Relaxed crystal structures

ThP2 (P21/m), relaxed in r2SCAN:
{"group": "P2_1/m", "cell": {"a": 5.695, "b": 5.639, "c": 8.516, "beta": 91.36}, "sites": [["Th", "2e", -0.0093, 0.25, 0.3009], ["Th", "2e", 0.4914, 0.75, 0.2834], ["P", "2e", 0.0038, 0.25, 0.6383], ["P", "2e", 0.5018, 0.75, 0.6321], ["P", "4f", 0.1923, 0.0491, 0.0073]]}

ScAsP4 (P21/m), relaxed in r2SCAN:
{"group": "P2_1/m", "cell": {"a": 4.874, "b": 9.302, "c": 5.254, "beta": 102.65}, "sites": [["Sc", "2e", -0.0205, 0.25, 0.3419], ["As", "2e", 0.2424, 0.25, 0.8806], ["P", "4f", 0.2801, 0.5256, 0.4057], ["P", "4f", 0.3816, 0.5922, 0.0419]]}

YSbP4 (P21/m), relaxed in r2SCAN:
{"group": "P2_1/m", "cell": {"a": 5.091, "b": 9.845, "c": 5.515, "beta": 101.23}, "sites": [["Y", "2e", -0.0502, 0.25, 0.3378], ["Sb", "2e", 0.2412, 0.25, 0.8845], ["P", "4f", 0.2905, 0.5199, 0.4055], ["P", "4f", 0.3781, 0.5828, 0.0517]]}

YAs2P3 (P21/m), relaxed in r2SCAN:
{"group": "P2_1/m", "cell": {"a": 5.019, "b": 9.804, "c": 5.49, "beta": 101.63}, "sites": [["Y", "2e", 0.023, 0.25, 0.3589], ["P", "2e", 0.2777, 0.25, 0.8931], ["P", "4f", 0.2867, 0.5258, 0.4199], ["As", "4f", 0.3651, 0.5945, 0.0425]]}

YAs2P3 (P21/m), relaxed in r2SCAN:
{"group": "P2_1/m", "cell": {"a": 5.074, "b": 9.563, "c": 5.512, "beta": 103.43}, "sites": [["Y", "2e", 0.0075, 0.25, 0.3437], ["P", "2e", 0.2767, 0.25, 0.8918], ["As", "4f", 0.2698, 0.5335, 0.3934], ["P", "4f", 0.3913, 0.5946, 0.0339]]}

LaP5 (P21/m), relaxed in r2SCAN:
{"group": "P2_1/m", "cell": {"a": 5.065, "b": 9.698, "c": 5.564, "beta": 103.59}, "sites": [["La", "2e", 0.0239, 0.25, 0.3621], ["P", "2e", 0.3001, 0.25, 0.9194], ["P", "4f", 0.2984, 0.5355, 0.3953], ["P", "4f", 0.3837, 0.589, 0.0445]]}

YAs2P3 (P-1), relaxed in r2SCAN:
{"group": "P-1", "cell": {"a": 5.063, "b": 9.616, "c": 5.492, "alpha": 89.99, "beta": 102.37, "gamma": 89.98}, "sites": [["Y", "2i", -0.012, 0.2434, 0.3418], ["As", "2i", 0.2604, 0.2485, 0.8878], ["As", "2i", 0.2679, 0.5286, 0.3971], ["P", "2i", 0.3873, 0.5917, 0.0352], ["P", "2i", 0.2918, 0.9733, 0.4013], ["P", "2i", 0.3861, 0.9114, 0.0496]]}

LuAs2P3 (P21/m), relaxed in r2SCAN:
{"group": "P2_1/m", "cell": {"a": 5.031, "b": 9.438, "c": 5.442, "beta": 103.69}, "sites": [["Lu", "2e", 0.0014, 0.25, 0.3428], ["P", "2e", 0.2696, 0.25, 0.8864], ["As", "4f", 0.2657, 0.5322, 0.394], ["P", "4f", 0.3909, 0.5958, 0.0323]]}

ScAsP4 (P21/m), relaxed in HSE06:
{"group": "P2_1/m", "cell": {"a": 4.85, "b": 9.254, "c": 5.228, "beta": 102.48}, "sites": [["Sc", "2e", -0.0203, 0.25, 0.342], ["As", "2e", 0.2409, 0.25, 0.8794], ["P", "4f", 0.2791, 0.5252, 0.4072], ["P", "4f", 0.3816, 0.5924, 0.042]]}

ThSiP4 (P21), relaxed in r2SCAN:
{"group": "P2_1", "cell": {"a": 4.64, "b": 9.773, "c": 5.626, "beta": 108.87}, "sites": [["Th", "2a", 0.1097, 0.25, 0.4094], ["P", "2a", 0.2653, 0.2486, 0.944], ["P", "2a", 0.2968, 0.5599, 0.401], ["Si", "2a", 0.3589, 0.5933, 0.0191], ["P", "2a", 0.3013, 0.9389, 0.3799], ["P", "2a", 0.3782, 0.904, 0.0164]]}

ScAs2P3 (P21/m), relaxed in r2SCAN:
{"group": "P2_1/m", "cell": {"a": 4.96, "b": 9.311, "c": 5.367, "beta": 104.42}, "sites": [["Sc", "2e", -0.0065, 0.25, 0.3447], ["P", "2e", 0.2621, 0.25, 0.881], ["As", "4f", 0.2595, 0.5307, 0.3938], ["P", "4f", 0.3889, 0.5971, 0.0291]]}
